Relaxed crystal structures

RbCuMoS4 (I-4), relaxed in r2SCAN:
{"group": "I-4", "cell": {"a": 8.178, "c": 5.404}, "sites": [["Rb", "2a", 0, 0, 0], ["Mo", "2c", 0, 0.5, 0.25], ["Cu", "2d", 0, 0.5, 0.75], ["S", "8g", 0.1911, 0.3911, 0.0125]]}

RbPaS3 (C2/m), relaxed in r2SCAN:
{"group": "C2/m", "cell": {"a": 13.617, "b": 4.1, "c": 11.762, "beta": 112.34}, "sites": [["Rb", "4i", 0.0666, 0, 0.3788], ["Pa", "4i", 0.2411, 0, 0.1537], ["S", "4i", 0.3584, 0, 0.3731], ["S", "4i", 0.6255, 0, 0.1717], ["S", "4i", 0.8507, 0, 0.1003]]}
